Relaxed structures: P6/mmm MgB2(10-11) on Pbcn FeAl3Si2(110)

6 cells of MgB2(10-11) on 1 of FeAl3Si2(110), with [10-1-2] along [1-10]; the film is strained by +1.9% and −3.1% in the plane and +0.8% along its normal. The learned potential PET-MAD placed the film on the substrate, for up to three pairs of terminations. DFT then relaxed up to 6 Å on each side of the interface, with the rest of the substrate held and the rest of the film rigid, and the same atoms of each slab alone.

The interface (36 Al, 72 B, 12 Fe, 36 Mg and 24 Si atoms), relaxed in r2SCAN+rVV10:
180
Lattice="8.5032 0 0 0 9.3819 0 0 0 38.4" pbc="T T F"
Si 0.722 6.118 7.236
Si 4.969 7.956 7.232
Al 5.157 1.399 7.296
Si 7.695 1.514 7.31
Si 3.442 3.182 7.309
Al 0.906 3.298 7.297
Al 3.348 6.022 7.255
Al 7.594 8.05 7.256
Al 6.314 6.05 8.513
Al 2.065 8.019 8.515
Si 2.153 1.508 8.788
Si 6.404 3.183 8.792
Al 8.448 0.022 9.377
Al 0.013 4.706 9.359
Al 4.19 4.669 9.38
Al 4.269 9.364 9.357
Fe 0.027 2.348 9.544
Fe 4.279 2.341 9.542
Fe 4.192 7.031 9.461
Fe 8.445 7.041 9.46
Si 2.069 6.136 10.183
Si 6.325 7.935 10.181
Al 6.377 1.257 10.465
Al 2.123 3.434 10.464
Al 7.524 5.954 11.545
Si 4.931 6.157 11.547
Si 0.679 7.921 11.547
Al 3.269 8.122 11.546
Al 0.966 1.265 11.597
Si 3.553 1.467 11.614
Si 7.805 3.229 11.616
Al 5.22 3.432 11.595
Al 2.095 5.972 12.745
Al 6.346 8.101 12.745
Si 6.411 1.449 13.009
Si 2.16 3.242 13.009
Al 4.248 0.003 13.723
Al 4.256 4.693 13.72
Al 8.499 4.689 13.725
Fe 4.201 7.036 13.66
Fe 8.453 7.036 13.66
Al 0.004 9.381 13.72
Fe 0.044 2.345 13.755
Fe 4.296 2.347 13.754
Si 6.341 6.188 14.407
Si 2.089 7.886 14.407
Al 2.142 1.32 14.652
Al 6.393 3.372 14.652
Si 0.697 6.128 15.829
Si 4.948 7.946 15.828
Al 5.186 1.184 15.941
Si 7.838 1.472 15.908
Si 3.587 3.22 15.907
Al 0.934 3.508 15.942
Al 3.359 5.956 15.875
Al 7.611 8.118 15.875
Al 6.325 5.996 16.951
Al 2.074 8.078 16.95
Si 2.093 1.411 17.15
Si 6.345 3.281 17.15
Fe 4.303 2.241 17.94
Fe 0.052 2.451 17.94
Fe 0.035 6.915 17.935
Fe 4.287 7.159 17.935
Al 4.371 4.699 18.177
Al 0.12 9.375 18.177
Al 3.834 0.023 18.398
Al 8.086 4.669 18.398
Al 6.478 1.416 18.707
Al 2.226 3.276 18.707
Si 2.3 6.291 18.761
Si 6.552 7.784 18.761
B 3.292 1.643 20.007
B 7.544 3.049 20.007
B 7.548 6.294 20.011
B 3.296 7.78 20.011
B 3.162 4.738 20.111
B 7.413 9.336 20.111
Mg 0.878 1.539 20.478
Mg 5.13 3.153 20.478
Mg 5.127 6.224 20.493
Mg 0.876 7.851 20.493
B 2.789 0.024 20.647
B 7.04 4.669 20.647
Mg 0.912 4.711 20.744
Mg 5.163 9.363 20.744
B 6.97 1.562 20.842
B 2.718 3.131 20.841
B 2.735 6.298 20.85
B 6.986 7.777 20.85
B 1.751 0.008 22.194
B 6.002 4.684 22.193
B 5.985 1.571 22.28
B 1.734 3.121 22.28
B 1.725 6.279 22.28
B 5.977 7.795 22.28
Mg 3.605 1.574 22.639
Mg 7.856 3.118 22.639
Mg 7.854 6.261 22.645
Mg 3.602 7.813 22.645
Mg 7.858 0.001 22.656
Mg 3.607 4.692 22.656
B 1.226 1.554 22.955
B 5.477 3.138 22.955
B 1.219 4.698 23.02
B 5.47 6.233 22.954
B 1.218 7.842 22.954
B 5.47 9.376 23.02
B 0.18 1.553 24.386
B 4.432 3.139 24.386
B 0.177 4.694 24.405
B 4.43 6.244 24.386
B 0.178 7.83 24.386
B 4.429 9.38 24.406
Mg 2.045 0.001 24.747
Mg 6.296 4.691 24.747
Mg 6.29 1.566 24.759
Mg 2.038 3.126 24.759
Mg 2.039 6.261 24.759
Mg 6.29 7.813 24.759
B 8.151 0 25.11
B 3.899 1.564 25.11
B 8.151 3.127 25.11
B 3.899 4.691 25.11
B 8.151 6.255 25.11
B 3.899 7.818 25.11
B 2.866 1.563 26.531
B 7.118 3.126 26.531
B 2.866 4.69 26.531
B 7.118 6.253 26.531
B 2.866 7.817 26.531
B 7.118 9.381 26.531
Mg 4.738 0.002 26.865
Mg 0.486 1.565 26.865
Mg 4.738 3.129 26.865
Mg 0.486 4.693 26.865
Mg 4.738 6.256 26.865
Mg 0.486 7.82 26.865
B 2.343 0.001 27.23
B 6.594 1.565 27.23
B 2.343 3.129 27.23
B 6.594 4.692 27.23
B 2.343 6.256 27.23
B 6.594 7.82 27.23
B 1.325 0.003 28.676
B 5.577 1.567 28.676
B 1.325 3.131 28.676
B 5.577 4.694 28.676
B 1.325 6.258 28.676
B 5.577 7.822 28.676
Mg 7.452 0.004 28.909
Mg 3.2 1.568 28.909
Mg 7.452 3.131 28.909
Mg 3.2 4.695 28.909
Mg 7.452 6.259 28.909
Mg 3.2 7.822 28.909
B 5.115 0.003 29.364
B 0.864 1.567 29.364
B 5.115 3.131 29.364
B 0.864 4.694 29.364
B 5.115 6.258 29.364
B 0.864 7.822 29.364
B 4.096 0.014 30.963
B 8.348 1.578 30.963
B 4.096 3.142 30.963
B 8.348 4.705 30.963
B 4.096 6.269 30.963
B 8.348 7.833 30.963
Mg 1.735 0.013 31.153
Mg 5.987 1.577 31.153
Mg 1.735 3.14 31.153
Mg 5.987 4.704 31.153
Mg 1.735 6.268 31.153
Mg 5.987 7.831 31.153
B 7.906 0.015 31.287
B 3.654 1.578 31.287
B 7.906 3.142 31.287
B 3.654 4.706 31.287
B 7.906 6.269 31.287
B 3.654 7.833 31.287

The strained slab of P6/mmm MgB2(10-11) alone (72 B and 36 Mg atoms), relaxed in r2SCAN+rVV10:
108
Lattice="8.5032 0 0 0 9.3819 0 0 0 24" pbc="T T F"
B 3.105 1.561 6.452
B 7.357 3.125 6.452
B 3.105 4.689 6.452
B 7.357 6.252 6.452
B 3.105 7.816 6.452
B 7.357 9.379 6.452
Mg 0.784 1.561 6.652
Mg 5.035 3.125 6.652
Mg 0.784 4.689 6.652
Mg 5.035 6.252 6.652
Mg 0.784 7.816 6.652
Mg 5.035 9.379 6.652
B 6.937 1.561 6.773
B 2.686 3.125 6.773
B 6.938 4.689 6.773
B 2.686 6.252 6.773
B 6.938 7.816 6.773
B 2.686 9.38 6.773
B 5.953 1.561 8.423
B 1.702 3.125 8.423
B 5.953 4.689 8.423
B 1.702 6.252 8.423
B 5.953 7.816 8.423
B 1.702 9.38 8.423
Mg 3.617 1.561 8.888
Mg 7.868 3.125 8.888
Mg 3.617 4.689 8.888
Mg 7.868 6.252 8.888
Mg 3.617 7.816 8.888
Mg 7.868 9.38 8.888
B 1.243 1.562 9.096
B 5.495 3.125 9.096
B 1.243 4.689 9.096
B 5.495 6.253 9.096
B 1.243 7.816 9.096
B 5.495 9.38 9.096
B 0.211 1.562 10.574
B 4.462 3.125 10.574
B 0.211 4.689 10.574
B 4.462 6.253 10.574
B 0.211 7.816 10.574
B 4.462 9.38 10.574
Mg 6.328 1.561 10.947
Mg 2.076 3.125 10.947
Mg 6.328 4.689 10.947
Mg 2.076 6.252 10.947
Mg 6.328 7.816 10.947
Mg 2.076 9.38 10.947
B 3.943 1.562 11.291
B 8.195 3.125 11.291
B 3.943 4.689 11.291
B 8.195 6.253 11.291
B 3.943 7.816 11.291
B 8.195 9.38 11.291
B 2.91 1.56 12.712
B 7.162 3.124 12.712
B 2.91 4.688 12.712
B 7.162 6.251 12.712
B 2.91 7.815 12.712
B 7.162 9.379 12.712
Mg 4.782 -0.001 13.046
Mg 0.53 1.563 13.046
Mg 4.782 3.127 13.046
Mg 0.53 4.691 13.046
Mg 4.782 6.254 13.046
Mg 0.53 7.818 13.046
B 2.387 -0.001 13.411
B 6.638 1.563 13.411
B 2.387 3.127 13.411
B 6.638 4.69 13.411
B 2.387 6.254 13.411
B 6.638 7.817 13.411
B 1.369 0.001 14.857
B 5.62 1.565 14.857
B 1.369 3.128 14.857
B 5.62 4.692 14.857
B 1.369 6.256 14.857
B 5.62 7.819 14.857
Mg 7.495 0.002 15.089
Mg 3.244 1.565 15.089
Mg 7.495 3.129 15.089
Mg 3.244 4.693 15.089
Mg 7.495 6.256 15.089
Mg 3.244 7.82 15.089
B 5.159 0.001 15.545
B 0.908 1.565 15.545
B 5.159 3.128 15.545
B 0.908 4.692 15.545
B 5.159 6.256 15.545
B 0.908 7.819 15.545
B 4.14 0.012 17.144
B 8.392 1.576 17.144
B 4.14 3.139 17.144
B 8.392 4.703 17.144
B 4.14 6.267 17.144
B 8.392 7.83 17.144
Mg 1.779 0.011 17.334
Mg 6.031 1.575 17.334
Mg 1.779 3.138 17.334
Mg 6.031 4.702 17.334
Mg 1.779 6.265 17.334
Mg 6.031 7.829 17.334
B 7.95 0.012 17.468
B 3.698 1.576 17.468
B 7.95 3.14 17.468
B 3.698 4.703 17.468
B 7.95 6.267 17.468
B 3.698 7.831 17.468

The interface (36 Al, 72 B, 12 Fe, 36 Mg and 24 Si atoms), relaxed in r2SCAN+rVV10:
180
Lattice="8.5032 0 0 0 9.3819 0 0 0 38.4" pbc="T T F"
Al 2.096 6.083 7.148
Al 6.35 8.009 7.169
Si 6.357 1.518 7.535
Si 2.105 3.166 7.531
Al 0.033 0.019 7.726
Al 4.275 4.673 7.731
Al 8.431 4.706 7.768
Al 4.173 9.37 7.762
Fe 4.192 7.021 8.04
Fe 8.445 7.054 8.04
Fe 4.263 2.338 8.154
Fe 0.015 2.356 8.156
Si 6.313 6.098 8.668
Si 2.064 7.972 8.675
Al 2.126 1.182 8.983
Al 6.377 3.51 8.978
Al 3.277 5.915 10.026
Si 0.662 6.174 10.047
Si 4.915 7.907 10.048
Al 7.525 8.165 10.027
Al 5.207 1.233 10.092
Si 7.801 1.49 10.143
Si 3.551 3.21 10.145
Al 0.961 3.463 10.094
Al 6.354 6.001 11.228
Al 2.103 8.075 11.235
Si 2.149 1.498 11.519
Si 6.401 3.19 11.518
Al 4.249 0 12.216
Al 8.5 0 12.216
Al 4.249 4.691 12.216
Al 8.5 4.691 12.216
Fe 4.2 7.036 12.167
Fe 8.451 7.036 12.167
Fe 0.046 2.345 12.265
Fe 4.297 2.345 12.265
Si 2.087 6.14 12.916
Si 6.339 7.933 12.916
Al 6.404 1.281 13.179
Al 2.152 3.41 13.179
Al 7.526 5.981 14.281
Si 4.946 6.127 14.314
Si 0.694 7.948 14.314
Al 3.274 8.094 14.282
Al 0.974 1.272 14.375
Si 3.555 1.465 14.355
Si 7.807 3.228 14.355
Al 5.226 3.421 14.375
Al 2.097 5.997 15.473
Al 6.349 8.08 15.472
Si 6.417 1.456 15.75
Si 2.165 3.239 15.75
Al 4.262 0.009 16.374
Al 0.01 4.686 16.373
Fe 0.054 2.327 16.526
Fe 4.306 2.369 16.525
Al 4.193 4.699 16.466
Fe 4.215 7.039 16.457
Fe 8.466 7.039 16.456
Al 8.445 9.378 16.467
Si 6.332 6.154 17.214
Si 2.08 7.924 17.214
Al 2.153 1.26 17.423
Al 6.404 3.435 17.422
Al 5.276 1.25 18.438
Al 1.026 3.448 18.438
Si 0.856 6.05 18.43
Si 5.108 8.03 18.43
Al 3.403 6.166 18.676
Al 7.654 7.913 18.676
Si 7.814 1.594 18.784
Si 3.563 3.105 18.785
B 8.35 0.064 20.168
B 4.098 4.637 20.169
B 8.364 6.284 20.216
B 4.112 7.799 20.216
B 4.16 1.58 20.273
B 8.412 3.121 20.273
Mg 6.031 6.2 20.538
Mg 1.78 7.882 20.537
Mg 1.81 1.554 20.605
Mg 6.061 3.147 20.604
Mg 6.02 0.001 20.739
Mg 1.768 4.7 20.738
B 7.875 4.709 20.871
B 3.634 6.239 20.879
B 7.886 7.844 20.879
B 3.623 9.374 20.871
B 7.928 1.579 20.971
B 3.676 3.122 20.972
B 2.606 0.001 22.342
B 6.858 4.7 22.342
B 6.86 1.568 22.383
B 2.608 3.133 22.383
B 2.613 6.253 22.353
B 6.865 7.831 22.354
Mg 0.244 0.004 22.741
Mg 4.495 4.698 22.741
Mg 0.238 6.271 22.724
Mg 4.489 7.813 22.724
Mg 4.49 1.57 22.75
Mg 0.239 3.132 22.75
B 6.362 6.263 23.038
B 2.11 7.821 23.037
B 6.352 0.005 23.069
B 2.108 1.561 23.06
B 6.36 3.141 23.06
B 2.1 4.696 23.069
B 5.316 0.003 24.499
B 1.07 1.568 24.494
B 5.322 3.133 24.494
B 1.065 4.698 24.499
B 5.321 6.259 24.487
B 1.069 7.824 24.487
Mg 2.932 0.001 24.84
Mg 7.184 4.7 24.84
Mg 2.932 6.26 24.845
Mg 7.184 7.823 24.845
Mg 7.184 1.567 24.853
Mg 2.932 3.134 24.853
B 0.548 0.005 25.197
B 4.8 1.569 25.197
B 0.548 3.132 25.197
B 4.8 4.696 25.197
B 0.548 6.26 25.197
B 4.8 7.823 25.197
B 8.019 0.004 26.618
B 3.767 1.567 26.618
B 8.019 3.131 26.618
B 3.767 4.695 26.618
B 8.019 6.258 26.618
B 3.767 7.822 26.618
Mg 5.638 0.007 26.952
Mg 1.387 1.57 26.952
Mg 5.638 3.134 26.952
Mg 1.387 4.697 26.952
Mg 5.638 6.261 26.952
Mg 1.387 7.825 26.952
B 3.243 0.006 27.317
B 7.495 1.57 27.317
B 3.243 3.134 27.317
B 7.495 4.697 27.317
B 3.243 6.261 27.317
B 7.495 7.824 27.317
B 2.226 0.008 28.763
B 6.477 1.572 28.763
B 2.226 3.135 28.763
B 6.477 4.699 28.763
B 2.226 6.263 28.763
B 6.477 7.827 28.763
Mg 8.352 0.009 28.996
Mg 4.101 1.572 28.996
Mg 8.352 3.136 28.996
Mg 4.101 4.7 28.996
Mg 8.352 6.263 28.996
Mg 4.101 7.827 28.996
B 6.016 0.008 29.452
B 1.764 1.572 29.452
B 6.016 3.135 29.452
B 1.764 4.699 29.452
B 6.016 6.263 29.452
B 1.764 7.826 29.452
B 4.997 0.019 31.05
B 0.745 1.583 31.05
B 4.997 3.146 31.05
B 0.745 4.71 31.05
B 4.997 6.274 31.05
B 0.745 7.837 31.05
Mg 2.636 0.018 31.24
Mg 6.887 1.582 31.24
Mg 2.636 3.145 31.24
Mg 6.887 4.709 31.24
Mg 2.636 6.272 31.24
Mg 6.887 7.836 31.24
B 0.304 0.019 31.374
B 4.555 1.583 31.374
B 0.304 3.147 31.374
B 4.555 4.71 31.374
B 0.304 6.274 31.374
B 4.555 7.838 31.374
